Relaxed structures from a DFT study of VO(OiPr)3 adsorbed on bare Cu(111)

They can include metastable forms and reference structures, such as a clean host or a free molecule. Learned potentials proposed many of the starting structures, and made any amorphous part.

A slab (C9Cu108H21O4V), relaxed in r2SCAN+rVV10 with the first 54 atoms held:
143
Lattice="13.0813 0 0 -6.5407 11.3288 0 0 0 30" pbc="T T F"
Cu 2.907 0 5
Cu 7.267 0 5
Cu 11.628 0 5
Cu 0.727 1.259 5
Cu 5.087 1.259 5
Cu 9.448 1.259 5
Cu -1.454 2.518 5
Cu 2.907 2.518 5
Cu 7.267 2.518 5
Cu 0.727 3.776 5
Cu 5.087 3.776 5
Cu 9.448 3.776 5
Cu -1.454 5.035 5
Cu 2.907 5.035 5
Cu 7.267 5.035 5
Cu -3.634 6.294 5
Cu 0.727 6.294 5
Cu 5.087 6.294 5
Cu -1.454 7.553 5
Cu 2.907 7.553 5
Cu 7.267 7.553 5
Cu -3.634 8.811 5
Cu 0.727 8.811 5
Cu 5.087 8.811 5
Cu -5.814 10.07 5
Cu -1.454 10.07 5
Cu 2.907 10.07 5
Cu 1.454 0 7.056
Cu 5.814 0 7.056
Cu 10.174 0 7.056
Cu -0.727 1.259 7.056
Cu 3.634 1.259 7.056
Cu 7.994 1.259 7.056
Cu 1.454 2.518 7.056
Cu 5.814 2.518 7.056
Cu 10.174 2.518 7.056
Cu -0.727 3.776 7.056
Cu 3.634 3.776 7.056
Cu 7.994 3.776 7.056
Cu -2.907 5.035 7.056
Cu 1.454 5.035 7.056
Cu 5.814 5.035 7.056
Cu -0.727 6.294 7.056
Cu 3.634 6.294 7.056
Cu 7.994 6.294 7.056
Cu -2.907 7.553 7.056
Cu 1.454 7.553 7.056
Cu 5.814 7.553 7.056
Cu -5.087 8.811 7.056
Cu -0.727 8.811 7.056
Cu 3.634 8.811 7.056
Cu -2.907 10.07 7.056
Cu 1.454 10.07 7.056
Cu 5.814 10.07 7.056
Cu 2.171 1.244 9.098
Cu 6.527 1.239 9.088
Cu 10.89 1.25 9.096
Cu -0.007 2.507 9.098
Cu 4.35 2.494 9.086
Cu 8.712 2.502 9.087
Cu 2.176 3.761 9.098
Cu 6.539 3.773 9.111
Cu 10.894 3.763 9.089
Cu 0.002 5.024 9.087
Cu 4.353 5.021 9.088
Cu -2.199 6.281 9.111
Cu 2.179 6.281 9.096
Cu 0.001 7.538 9.089
Cu 4.352 7.54 9.088
Cu -2.186 8.799 9.088
Cu 2.174 8.8 9.099
Cu 6.539 8.788 9.111
Cu -4.368 10.057 9.089
Cu -0.008 10.055 9.099
Cu 4.35 10.065 9.089
Cu -2.19 11.31 9.096
Cu 2.17 11.316 9.099
Cu 6.527 11.323 9.087
Cu 8.706 5.032 9.153
Cu 6.546 6.282 9.153
Cu 8.709 7.528 9.154
Cu 0.715 1.247 11.141
Cu 5.074 1.232 11.133
Cu 9.439 1.228 11.144
Cu 2.89 2.492 11.141
Cu 7.261 2.462 11.102
Cu 11.624 2.49 11.142
Cu 5.041 3.738 11.096
Cu 9.456 3.716 11.116
Cu 0.725 3.753 11.141
Cu -1.43 4.994 11.096
Cu 2.886 5.012 11.142
Cu 0.723 6.275 11.131
Cu 5.032 6.277 11.117
Cu 2.885 7.536 11.144
Cu -1.436 7.556 11.103
Cu -3.619 8.83 11.119
Cu 0.721 8.795 11.142
Cu 5.043 8.805 11.102
Cu -5.823 10.091 11.097
Cu -1.456 10.059 11.146
Cu 2.889 10.055 11.142
Cu -3.641 11.32 11.144
Cu 0.714 11.303 11.142
Cu 5.071 11.315 11.131
Cu 7.232 4.987 11.225
Cu -3.607 6.268 11.227
Cu 7.244 7.568 11.228
H 5.872 3.239 13.308
H -1.418 5.946 13.306
H 6.423 9.618 13.308
O 7.054 4.878 13.425
O -3.428 6.163 13.42
O 7.244 7.771 13.42
V 7.983 6.27 14.047
C 6.304 3.844 14.122
C -2.159 6.019 14.119
C 6.731 8.94 14.12
H 8.042 2.59 14.286
H 10.693 3.885 14.264
H 4.561 5.095 14.272
H -1.926 8.15 14.292
H 4.771 8.069 14.29
H -4.391 9.812 14.267
C 7.254 2.989 14.928
C 5.185 4.475 14.92
C -2.156 4.733 14.913
C -1.887 7.264 14.93
C 5.516 8.548 14.93
C -5.24 9.587 14.916
H 4.558 3.691 15.348
H -1.164 4.572 15.339
H -5.599 10.525 15.344
H 6.711 2.148 15.364
H -0.889 7.205 15.369
H 5.066 9.439 15.371
O 7.986 6.273 15.629
H 7.704 3.57 15.737
H 10.2 4.777 15.728
H 5.584 5.085 15.734
H -2.616 7.365 15.737
H 5.795 7.865 15.736
H -4.915 8.936 15.73

A slab (C9Cu108H21O4V), relaxed in r2SCAN+rVV10 with the first 54 atoms held:
143
Lattice="13.0813 0 0 -6.5407 11.3288 0 0 0 30" pbc="T T F"
Cu 2.907 0 5
Cu 7.267 0 5
Cu 11.628 0 5
Cu 0.727 1.259 5
Cu 5.087 1.259 5
Cu 9.448 1.259 5
Cu -1.454 2.518 5
Cu 2.907 2.518 5
Cu 7.267 2.518 5
Cu 0.727 3.776 5
Cu 5.087 3.776 5
Cu 9.448 3.776 5
Cu -1.454 5.035 5
Cu 2.907 5.035 5
Cu 7.267 5.035 5
Cu -3.634 6.294 5
Cu 0.727 6.294 5
Cu 5.087 6.294 5
Cu -1.454 7.553 5
Cu 2.907 7.553 5
Cu 7.267 7.553 5
Cu -3.634 8.811 5
Cu 0.727 8.811 5
Cu 5.087 8.811 5
Cu -5.814 10.07 5
Cu -1.454 10.07 5
Cu 2.907 10.07 5
Cu 1.454 0 7.056
Cu 5.814 0 7.056
Cu 10.174 0 7.056
Cu -0.727 1.259 7.056
Cu 3.634 1.259 7.056
Cu 7.994 1.259 7.056
Cu 1.454 2.518 7.056
Cu 5.814 2.518 7.056
Cu 10.174 2.518 7.056
Cu -0.727 3.776 7.056
Cu 3.634 3.776 7.056
Cu 7.994 3.776 7.056
Cu -2.907 5.035 7.056
Cu 1.454 5.035 7.056
Cu 5.814 5.035 7.056
Cu -0.727 6.294 7.056
Cu 3.634 6.294 7.056
Cu 7.994 6.294 7.056
Cu -2.907 7.553 7.056
Cu 1.454 7.553 7.056
Cu 5.814 7.553 7.056
Cu -5.087 8.811 7.056
Cu -0.727 8.811 7.056
Cu 3.634 8.811 7.056
Cu -2.907 10.07 7.056
Cu 1.454 10.07 7.056
Cu 5.814 10.07 7.056
Cu 2.177 1.244 9.097
Cu 10.881 1.247 9.115
Cu 6.541 1.255 9.116
Cu -0.002 2.505 9.091
Cu 4.352 2.504 9.088
Cu 2.176 3.764 9.097
Cu 6.541 3.753 9.116
Cu 10.881 3.762 9.115
Cu 0.001 5.019 9.088
Cu 4.351 5.031 9.089
Cu 8.718 5.011 9.115
Cu -2.187 6.282 9.087
Cu 2.172 6.28 9.097
Cu 6.531 6.285 9.091
Cu -0.009 7.536 9.097
Cu 4.35 7.542 9.097
Cu 8.707 7.545 9.088
Cu -2.19 8.795 9.097
Cu 2.165 8.792 9.088
Cu 6.532 8.802 9.097
Cu -4.368 10.056 9.097
Cu -0.011 10.052 9.09
Cu 4.352 10.056 9.088
Cu -2.189 11.306 9.088
Cu 2.177 11.328 9.116
Cu 6.542 11.318 9.088
Cu 8.713 2.504 9.189
Cu 0.724 1.236 11.139
Cu 5.04 1.221 11.099
Cu -1.429 2.499 11.115
Cu 2.885 2.498 11.134
Cu 0.724 3.759 11.141
Cu 5.042 3.775 11.101
Cu -1.432 5.037 11.102
Cu 2.889 5.02 11.141
Cu 7.239 5.046 11.115
Cu -3.641 6.315 11.1
Cu 0.721 6.278 11.142
Cu 5.069 6.28 11.14
Cu -1.459 7.542 11.137
Cu 2.894 7.526 11.14
Cu 7.255 7.541 11.141
Cu -3.644 8.799 11.142
Cu 0.713 8.783 11.141
Cu 5.08 8.782 11.134
Cu -1.471 10.045 11.141
Cu 2.896 10.012 11.101
Cu 7.264 10.046 11.141
Cu -3.651 11.304 11.14
Cu 0.698 11.278 11.115
Cu 5.109 11.286 11.099
Cu 9.458 1.205 11.226
Cu 7.216 2.497 11.227
Cu 9.457 3.794 11.226
H 5.017 2.393 13.308
H -2.615 5.748 13.313
H 4.111 10.684 13.307
O 9.578 1.068 13.423
O 7.038 2.461 13.424
O 9.515 3.965 13.43
V 8.71 2.498 14.049
C 5.76 2.436 14.121
C 10.132 5.084 14.127
C 3.702 11.305 14.12
H -1.051 4.077 14.227
H 5.686 4.583 14.223
H 1.883 10.162 14.225
H 5.828 0.298 14.331
H 12.056 1.111 14.328
H 8.247 6.094 14.337
C 5.58 3.725 14.89
C -1.743 4.597 14.895
C 2.68 10.502 14.891
C 11.38 0.521 14.952
C 5.66 1.18 14.955
C 9.094 5.799 14.96
H 4.579 3.753 15.326
H -1.219 5.449 15.331
H 3.159 9.622 15.326
H 4.659 1.106 15.385
H -3.551 6.702 15.391
H 5.408 11.022 15.38
O 8.709 2.493 15.631
H 6.313 3.799 15.697
H -2.043 3.923 15.701
H 2.249 11.098 15.698
H 11.002 1.141 15.767
H 6.388 1.195 15.768
H 8.743 5.16 15.774

A slab (C9Cu108H21O4V), relaxed in r2SCAN+rVV10 with the first 54 atoms held:
143
Lattice="13.0813 0 0 -6.5407 11.3288 0 0 0 30" pbc="T T F"
Cu 2.907 0 5
Cu 7.267 0 5
Cu 11.628 0 5
Cu 0.727 1.259 5
Cu 5.087 1.259 5
Cu 9.448 1.259 5
Cu -1.454 2.518 5
Cu 2.907 2.518 5
Cu 7.267 2.518 5
Cu 0.727 3.776 5
Cu 5.087 3.776 5
Cu 9.448 3.776 5
Cu -1.454 5.035 5
Cu 2.907 5.035 5
Cu 7.267 5.035 5
Cu -3.634 6.294 5
Cu 0.727 6.294 5
Cu 5.087 6.294 5
Cu -1.454 7.553 5
Cu 2.907 7.553 5
Cu 7.267 7.553 5
Cu -3.634 8.811 5
Cu 0.727 8.811 5
Cu 5.087 8.811 5
Cu -5.814 10.07 5
Cu -1.454 10.07 5
Cu 2.907 10.07 5
Cu 1.454 0 7.056
Cu 5.814 0 7.056
Cu 10.174 0 7.056
Cu -0.727 1.259 7.056
Cu 3.634 1.259 7.056
Cu 7.994 1.259 7.056
Cu 1.454 2.518 7.056
Cu 5.814 2.518 7.056
Cu 10.174 2.518 7.056
Cu -0.727 3.776 7.056
Cu 3.634 3.776 7.056
Cu 7.994 3.776 7.056
Cu -2.907 5.035 7.056
Cu 1.454 5.035 7.056
Cu 5.814 5.035 7.056
Cu -0.727 6.294 7.056
Cu 3.634 6.294 7.056
Cu 7.994 6.294 7.056
Cu -2.907 7.553 7.056
Cu 1.454 7.553 7.056
Cu 5.814 7.553 7.056
Cu -5.087 8.811 7.056
Cu -0.727 8.811 7.056
Cu 3.634 8.811 7.056
Cu -2.907 10.07 7.056
Cu 1.454 10.07 7.056
Cu 5.814 10.07 7.056
Cu 2.16 1.246 9.113
Cu 6.538 1.245 9.094
Cu 10.903 1.241 9.141
Cu -0.007 2.494 9.143
Cu 4.361 2.503 9.088
Cu 8.713 2.507 9.092
Cu 2.174 3.766 9.089
Cu 6.534 3.764 9.098
Cu 10.896 3.759 9.104
Cu -0.008 5.023 9.092
Cu 4.353 5.02 9.098
Cu 8.711 5.027 9.093
Cu -2.191 6.286 9.092
Cu 2.172 6.276 9.094
Cu 6.53 6.283 9.097
Cu -0.009 7.538 9.096
Cu 4.348 7.534 9.088
Cu 8.711 7.544 9.095
Cu -2.188 8.801 9.097
Cu 2.17 8.789 9.086
Cu 6.533 8.798 9.087
Cu -4.369 10.057 9.088
Cu -0.005 10.055 9.098
Cu 4.36 10.068 9.113
Cu -2.179 11.317 9.087
Cu 2.172 11.315 9.089
Cu 13.066 -0.001 9.157
Cu 5.084 1.239 11.129
Cu 9.401 1.243 11.12
Cu 2.926 2.522 11.099
Cu 7.246 2.5 11.139
Cu 0.734 3.788 11.122
Cu 5.083 3.761 11.141
Cu 9.417 3.767 11.118
Cu -1.462 5.04 11.115
Cu 2.902 5.024 11.144
Cu 7.25 5.02 11.135
Cu 0.721 6.285 11.138
Cu 5.075 6.269 11.142
Cu 9.434 6.281 11.129
Cu -1.464 7.54 11.134
Cu 2.894 7.527 11.131
Cu 7.259 7.524 11.142
Cu -3.637 8.785 11.141
Cu 0.709 8.786 11.14
Cu 5.082 8.76 11.1
Cu -1.457 10.048 11.141
Cu 2.861 10.033 11.096
Cu 7.275 10.015 11.116
Cu -3.616 11.289 11.095
Cu 0.707 11.307 11.142
Cu 0.742 1.248 11.237
Cu 11.601 2.532 11.185
Cu 5.052 11.296 11.236
H 2.968 1.123 13.266
H 3.708 9.52 13.269
O 0.948 1.176 13.419
O 4.911 11.144 13.42
H 9.328 4.231 13.538
H -1.513 5.42 13.549
O -1.52 2.718 13.777
C 2.238 1.129 14.092
V 12.376 1.186 14.109
C 4.146 10.106 14.095
H 5.862 8.819 14.237
H -4.354 10.313 14.22
H 8.956 0.041 14.252
H 2.307 3.27 14.272
C 9.55 3.813 14.527
C -1.297 4.993 14.535
H 9.057 2.843 14.609
H -0.218 4.852 14.617
C -2.036 3.687 14.723
C 2.427 2.389 14.907
C 5.079 9.22 14.886
C 3.031 10.737 14.897
C -4.176 11.17 14.873
H 3.434 2.406 15.328
H 9.131 4.487 15.277
H -1.617 5.715 15.29
H 4.52 8.38 15.303
H 2.393 9.956 15.314
H -3.164 11.086 15.275
H 9.973 0.005 15.719
O 12.45 1.047 15.682
H 1.706 2.43 15.727
H -1.826 3.281 15.72
H 5.539 9.775 15.707
H -4.884 11.147 15.704

A slab (C9Cu108H21O4V), relaxed in r2SCAN+rVV10 with the first 54 atoms held:
143
Lattice="13.0813 0 0 -6.5407 11.3288 0 0 0 30" pbc="T T F"
Cu 2.907 0 5
Cu 7.267 0 5
Cu 11.628 0 5
Cu 0.727 1.259 5
Cu 5.087 1.259 5
Cu 9.448 1.259 5
Cu -1.454 2.518 5
Cu 2.907 2.518 5
Cu 7.267 2.518 5
Cu 0.727 3.776 5
Cu 5.087 3.776 5
Cu 9.448 3.776 5
Cu -1.454 5.035 5
Cu 2.907 5.035 5
Cu 7.267 5.035 5
Cu -3.634 6.294 5
Cu 0.727 6.294 5
Cu 5.087 6.294 5
Cu -1.454 7.553 5
Cu 2.907 7.553 5
Cu 7.267 7.553 5
Cu -3.634 8.811 5
Cu 0.727 8.811 5
Cu 5.087 8.811 5
Cu -5.814 10.07 5
Cu -1.454 10.07 5
Cu 2.907 10.07 5
Cu 1.454 0 7.056
Cu 5.814 0 7.056
Cu 10.174 0 7.056
Cu -0.727 1.259 7.056
Cu 3.634 1.259 7.056
Cu 7.994 1.259 7.056
Cu 1.454 2.518 7.056
Cu 5.814 2.518 7.056
Cu 10.174 2.518 7.056
Cu -0.727 3.776 7.056
Cu 3.634 3.776 7.056
Cu 7.994 3.776 7.056
Cu -2.907 5.035 7.056
Cu 1.454 5.035 7.056
Cu 5.814 5.035 7.056
Cu -0.727 6.294 7.056
Cu 3.634 6.294 7.056
Cu 7.994 6.294 7.056
Cu -2.907 7.553 7.056
Cu 1.454 7.553 7.056
Cu 5.814 7.553 7.056
Cu -5.087 8.811 7.056
Cu -0.727 8.811 7.056
Cu 3.634 8.811 7.056
Cu -2.907 10.07 7.056
Cu 1.454 10.07 7.056
Cu 5.814 10.07 7.056
Cu 2.173 1.249 9.097
Cu 6.53 1.235 9.086
Cu 10.892 1.243 9.087
Cu -0.008 2.505 9.088
Cu 4.357 2.502 9.098
Cu 8.719 2.515 9.111
Cu 2.184 3.765 9.086
Cu 6.535 3.763 9.088
Cu -0.018 5.023 9.11
Cu 4.359 5.023 9.096
Cu 2.181 6.28 9.09
Cu 6.532 6.283 9.087
Cu -0.004 7.541 9.087
Cu 4.354 7.542 9.1
Cu 8.719 7.531 9.11
Cu -2.187 8.799 9.089
Cu 2.173 8.797 9.099
Cu 6.531 8.806 9.09
Cu -4.374 10.066 9.086
Cu -0.009 10.052 9.096
Cu 4.35 10.058 9.099
Cu -2.19 11.314 9.097
Cu 2.167 11.31 9.09
Cu 6.529 11.32 9.096
Cu 10.885 3.773 9.151
Cu 8.726 5.025 9.151
Cu -2.19 6.27 9.151
Cu 0.723 1.231 11.14
Cu 5.07 1.233 11.14
Cu 9.441 1.208 11.108
Cu 2.907 2.494 11.14
Cu 7.221 2.478 11.095
Cu 11.633 2.457 11.114
Cu 0.754 3.735 11.093
Cu 5.067 3.755 11.14
Cu 2.905 5.018 11.131
Cu 7.213 5.023 11.114
Cu 0.743 6.297 11.106
Cu 5.066 6.279 11.144
Cu 2.902 7.537 11.143
Cu 7.226 7.546 11.107
Cu -1.435 7.571 11.115
Cu -3.644 8.836 11.094
Cu 0.726 8.801 11.146
Cu 5.071 8.796 11.143
Cu 2.895 10.046 11.143
Cu -1.46 10.062 11.143
Cu 7.251 10.057 11.132
Cu -3.645 11.32 11.14
Cu 0.714 11.303 11.134
Cu 5.078 11.299 11.144
Cu 9.409 3.735 11.223
Cu -1.426 5.005 11.221
Cu 9.431 6.314 11.221
H 7.832 2.172 13.3
H 0.732 4.426 13.273
H -4.21 8.478 13.286
O 9.173 3.686 13.423
O -1.248 4.831 13.41
O -3.569 6.559 13.415
V 10.175 5.025 14.045
C 8.305 2.747 14.115
C 0.006 4.561 14.094
C -3.952 7.782 14.103
H -0.426 2.459 14.222
H 6.701 4.177 14.206
H -1.912 8.458 14.199
H 9.896 1.318 14.333
H 0.45 6.657 14.273
H 7.097 7.115 14.319
C -0.104 3.272 14.876
C 7.24 3.502 14.877
C 0.406 5.769 14.908
C 7.898 7.524 14.939
C -2.768 8.331 14.867
C 9.144 1.812 14.954
H 6.521 2.795 15.296
H 0.873 3.011 15.288
H 1.395 5.61 15.341
H -3.023 9.309 15.281
H 8.507 1.044 15.396
H 7.548 8.461 15.376
O -2.9 5.031 15.627
H -0.811 3.377 15.701
H 7.68 4.077 15.694
H -0.307 5.939 15.718
H 8.123 6.825 15.748
H -2.494 7.666 15.689
H 9.642 2.359 15.758

The free adsorbate (C9H21O4V), relaxed in r2SCAN+rVV10:
35
C9H21O4V
V 0.008 0.012 -0.626
O 0.01 0.013 0.961
C -0.757 -3.25 0.29
C -1.669 -2.405 -0.581
C -2.834 -1.816 0.194
O -0.925 -1.366 -1.216
H 0.079 -3.636 -0.294
H -0.364 -2.65 1.113
H -1.308 -4.094 0.708
H -2.054 -3.018 -1.405
H -3.452 -1.197 -0.457
H -3.455 -2.612 0.609
H -2.463 -1.202 1.018
C -0.186 3.386 0.197
C -1.264 2.664 -0.591
C -2.458 2.285 0.267
O -0.72 1.506 -1.221
H -0.578 4.318 0.61
H 0.157 2.759 1.023
H 0.664 3.621 -0.444
H -1.599 3.302 -1.418
H -2.138 1.647 1.093
H -3.2 1.748 -0.326
H -2.927 3.18 0.68
C 2.998 -1.565 0.168
C 2.937 -0.254 -0.595
C 3.229 0.948 0.285
O 1.664 -0.109 -1.223
H 3.998 -1.72 0.577
H 2.758 -2.401 -0.489
H 2.284 -1.549 0.995
H 3.657 -0.282 -1.423
H 4.237 0.878 0.7
H 3.155 1.871 -0.291
H 2.517 0.988 1.111

A slab (C9Cu108H21O4V), relaxed in rev-vdW-DF2 with the first 54 atoms held:
143
Lattice="13.2553 0 0 -6.6277 11.4794 0 0 0 30.399" pbc="T T F"
Cu 2.946 0 5.066
Cu 7.364 0 5.066
Cu 11.783 0 5.066
Cu 0.737 1.276 5.066
Cu 5.155 1.276 5.066
Cu 9.574 1.276 5.066
Cu -1.473 2.551 5.066
Cu 2.946 2.551 5.066
Cu 7.364 2.551 5.066
Cu 0.737 3.826 5.066
Cu 5.155 3.826 5.066
Cu 9.574 3.826 5.066
Cu -1.473 5.102 5.066
Cu 2.946 5.102 5.066
Cu 7.364 5.102 5.066
Cu -3.682 6.378 5.066
Cu 0.737 6.378 5.066
Cu 5.155 6.378 5.066
Cu -1.473 7.654 5.066
Cu 2.946 7.654 5.066
Cu 7.364 7.654 5.066
Cu -3.682 8.928 5.066
Cu 0.737 8.928 5.066
Cu 5.155 8.928 5.066
Cu -5.891 10.204 5.066
Cu -1.473 10.204 5.066
Cu 2.946 10.204 5.066
Cu 1.473 0 7.15
Cu 5.891 0 7.15
Cu 10.309 0 7.15
Cu -0.737 1.276 7.15
Cu 3.682 1.276 7.15
Cu 8.1 1.276 7.15
Cu 1.473 2.551 7.15
Cu 5.891 2.551 7.15
Cu 10.309 2.551 7.15
Cu -0.737 3.826 7.15
Cu 3.682 3.826 7.15
Cu 8.1 3.826 7.15
Cu -2.946 5.102 7.15
Cu 1.473 5.102 7.15
Cu 5.891 5.102 7.15
Cu -0.737 6.378 7.15
Cu 3.682 6.378 7.15
Cu 8.1 6.378 7.15
Cu -2.946 7.654 7.15
Cu 1.473 7.654 7.15
Cu 5.891 7.654 7.15
Cu -5.155 8.928 7.15
Cu -0.737 8.928 7.15
Cu 3.682 8.928 7.15
Cu -2.946 10.204 7.15
Cu 1.473 10.204 7.15
Cu 5.891 10.204 7.15
Cu 2.197 1.257 9.219
Cu 6.611 1.25 9.206
Cu 11.034 1.262 9.216
Cu -0.01 2.535 9.218
Cu 4.405 2.525 9.207
Cu 8.826 2.533 9.207
Cu 2.201 3.807 9.219
Cu 6.623 3.819 9.227
Cu 11.037 3.808 9.207
Cu -0.002 5.086 9.207
Cu 4.407 5.083 9.207
Cu -2.231 6.36 9.227
Cu 2.204 6.359 9.216
Cu -0.001 7.634 9.206
Cu 4.408 7.635 9.207
Cu -2.219 8.912 9.207
Cu 2.201 8.912 9.218
Cu 6.624 8.901 9.227
Cu -4.428 10.188 9.207
Cu -0.01 10.184 9.218
Cu 4.405 10.195 9.207
Cu -2.222 11.458 9.217
Cu 2.196 11.463 9.218
Cu 6.613 11.469 9.207
Cu 8.822 5.095 9.268
Cu 6.63 6.359 9.269
Cu 8.82 7.625 9.269
Cu 7.35 2.489 11.244
Cu 5.11 3.786 11.248
Cu -1.462 5.055 11.247
Cu -1.459 7.646 11.244
Cu 5.108 8.917 11.244
Cu 7.353 10.21 11.249
Cu 5.136 1.244 11.284
Cu 9.56 1.24 11.293
Cu 0.721 1.254 11.291
Cu 2.926 2.52 11.291
Cu 11.774 2.517 11.293
Cu 0.728 3.797 11.291
Cu 9.578 3.767 11.267
Cu 2.921 5.072 11.294
Cu 0.727 6.35 11.282
Cu 5.101 6.348 11.267
Cu 2.921 7.628 11.292
Cu -3.679 8.937 11.269
Cu 0.728 8.904 11.291
Cu -1.482 10.184 11.294
Cu 2.924 10.182 11.291
Cu 0.719 11.445 11.291
Cu -3.695 11.462 11.296
Cu 5.137 11.458 11.282
Cu 7.336 5.045 11.367
Cu -3.665 6.354 11.369
Cu 7.33 7.653 11.37
H 6.379 3.058 13.514
H -1.464 6.512 13.506
H 6.083 9.469 13.507
O 7.302 4.863 13.663
O -3.489 6.412 13.655
O 7.192 7.772 13.655
C 6.723 3.711 14.344
V 8.087 6.35 14.284
C -2.201 6.482 14.336
C 6.479 8.847 14.337
H 8.64 2.718 14.479
H -2.086 4.33 14.514
H 4.799 4.682 14.528
H 4.668 7.673 14.475
H -2.296 8.639 14.479
H -4.978 10.035 14.518
C 7.797 2.985 15.134
C -2.107 7.772 15.13
C 5.318 8.275 15.128
C 5.522 4.148 15.162
C -1.981 5.221 15.151
C 7.455 9.673 15.154
H -1.093 7.874 15.547
H 4.717 9.098 15.543
H 7.38 2.056 15.552
H 5.021 3.264 15.584
H -0.964 5.224 15.57
H 6.937 10.547 15.575
O 8.089 6.354 15.877
H 8.162 3.608 15.963
H 5.831 4.802 15.992
H -2.701 5.161 15.982
H 5.677 7.652 15.96
H -2.828 7.776 15.961
H 7.871 9.081 15.983

A slab (C9Cu108H21O4V), relaxed in vdW-DF2 with the first 54 atoms held:
143
Lattice="13.7917 0 0 -6.8958 11.9439 0 0 0 31.629" pbc="T T F"
Cu 3.065 0 5.271
Cu 7.662 0 5.271
Cu 12.259 0 5.271
Cu 0.766 1.327 5.271
Cu 5.363 1.327 5.271
Cu 9.961 1.327 5.271
Cu -1.533 2.655 5.271
Cu 3.065 2.655 5.271
Cu 7.662 2.655 5.271
Cu 0.767 3.981 5.271
Cu 5.363 3.981 5.271
Cu 9.961 3.981 5.271
Cu -1.533 5.308 5.271
Cu 3.065 5.308 5.271
Cu 7.662 5.308 5.271
Cu -3.831 6.636 5.271
Cu 0.766 6.636 5.271
Cu 5.363 6.636 5.271
Cu -1.533 7.963 5.271
Cu 3.065 7.963 5.271
Cu 7.662 7.963 5.271
Cu -3.831 9.289 5.271
Cu 0.767 9.289 5.271
Cu 5.363 9.289 5.271
Cu -6.13 10.617 5.271
Cu -1.533 10.617 5.271
Cu 3.065 10.617 5.271
Cu 1.533 0 7.439
Cu 6.13 0 7.439
Cu 10.726 0 7.439
Cu -0.766 1.327 7.439
Cu 3.831 1.327 7.439
Cu 8.428 1.327 7.439
Cu 1.533 2.655 7.439
Cu 6.13 2.655 7.439
Cu 10.726 2.655 7.439
Cu -0.766 3.981 7.439
Cu 3.831 3.981 7.439
Cu 8.428 3.981 7.439
Cu -3.065 5.308 7.439
Cu 1.533 5.308 7.439
Cu 6.13 5.308 7.439
Cu -0.767 6.636 7.439
Cu 3.831 6.636 7.439
Cu 8.428 6.636 7.439
Cu -3.065 7.963 7.439
Cu 1.533 7.963 7.439
Cu 6.13 7.963 7.439
Cu -5.363 9.289 7.439
Cu -0.767 9.289 7.439
Cu 3.831 9.289 7.439
Cu -3.065 10.617 7.439
Cu 1.533 10.617 7.439
Cu 6.13 10.617 7.439
Cu 2.28 1.298 9.59
Cu 6.875 1.294 9.583
Cu 11.474 1.302 9.588
Cu -0.016 2.629 9.589
Cu 4.577 2.617 9.579
Cu 9.177 2.623 9.58
Cu 2.284 3.952 9.59
Cu 6.882 3.957 9.592
Cu 11.477 3.952 9.58
Cu -0.007 5.282 9.579
Cu 4.58 5.28 9.58
Cu 9.174 5.285 9.618
Cu -2.32 6.608 9.592
Cu 2.286 6.608 9.588
Cu 6.885 6.608 9.617
Cu -0.01 7.934 9.582
Cu 4.578 7.936 9.579
Cu 9.176 7.928 9.617
Cu -2.312 9.263 9.58
Cu 2.283 9.263 9.591
Cu 6.882 9.257 9.592
Cu -4.613 10.59 9.581
Cu -0.016 10.587 9.591
Cu 4.578 10.595 9.582
Cu -2.317 11.912 9.589
Cu 2.28 11.916 9.591
Cu 6.874 11.924 9.579
Cu 5.338 1.28 11.749
Cu 7.641 2.591 11.724
Cu 5.315 3.923 11.712
Cu 9.945 3.915 11.731
Cu -1.531 5.253 11.711
Cu 0.747 6.595 11.748
Cu 5.313 6.597 11.731
Cu -1.54 7.934 11.724
Cu -3.839 9.268 11.733
Cu 5.318 9.255 11.723
Cu 7.635 10.604 11.711
Cu 5.334 11.906 11.747
Cu 0.739 1.291 11.753
Cu 9.937 1.28 11.758
Cu 3.036 2.607 11.754
Cu 12.237 2.609 11.755
Cu 0.748 3.938 11.753
Cu 7.62 5.25 11.78
Cu 3.036 5.265 11.756
Cu 9.958 6.587 11.781
Cu 3.035 7.922 11.757
Cu 7.631 7.943 11.781
Cu 0.745 9.248 11.755
Cu -1.553 10.578 11.758
Cu 3.037 10.577 11.754
Cu -3.855 11.906 11.757
Cu 0.74 11.898 11.755
H -1.731 5.964 14.249
H 7.102 10.081 14.247
H 6.029 3.735 14.257
O 7.357 5.264 14.473
O 10.075 6.362 14.467
O 7.764 8.167 14.467
C 6.5 4.246 15.105
C -2.405 6.134 15.097
V 8.399 6.599 15.112
C 7.314 9.421 15.097
H 8.121 2.81 15.219
H -1.965 8.257 15.173
H 5.26 8.736 15.226
H 4.855 5.639 15.341
H -4.447 10.15 15.319
H 10.997 4.018 15.372
C -1.966 7.395 15.846
C 7.366 3.247 15.877
C 5.414 4.923 15.947
C 6.02 9.173 15.878
C -5.344 10.026 15.931
C -2.448 4.87 15.962
H -0.952 7.26 16.232
H 6.74 2.44 16.266
H 4.714 4.17 16.319
H -1.445 4.644 16.332
H 5.637 10.121 16.265
H -5.644 11.01 16.301
H 7.865 3.735 16.718
O 8.402 6.603 16.728
H -2.634 7.6 16.686
H 6.198 8.5 16.72
H 10.678 5.005 16.818
H 5.852 5.444 16.802
H -5.107 9.389 16.787

The free adsorbate (C9H21O4V), relaxed in rev-vdW-DF2:
35
C9H21O4V
V -0.267 -0.439 0.352
O 0.421 0.688 -0.55
C -1.695 2.547 1.486
C -2.515 1.41 0.889
C -2.909 1.665 -0.56
O -1.803 0.172 1.001
H -1.41 2.315 2.521
H -0.782 2.71 0.895
H -2.28 3.479 1.488
H -3.429 1.265 1.494
H -3.475 0.813 -0.961
H -3.537 2.565 -0.632
H -2.012 1.817 -1.178
C 1.135 -2.206 -2.322
C -0.355 -2.223 -2.008
C -1.16 -1.304 -2.917
O -0.578 -1.883 -0.634
H 1.312 -2.56 -3.348
H 1.532 -1.185 -2.232
H 1.682 -2.862 -1.63
H -0.736 -3.257 -2.107
H -0.793 -0.271 -2.836
H -2.224 -1.325 -2.642
H -1.066 -1.626 -3.965
C 2.084 1.048 2.474
C 2.111 -0.432 2.115
C 3.147 -0.762 1.048
O 0.811 -0.867 1.697
H 3.055 1.358 2.885
H 1.308 1.248 3.226
H 1.875 1.653 1.58
H 2.326 -1.023 3.025
H 4.157 -0.517 1.409
H 3.118 -1.831 0.8
H 2.953 -0.179 0.136
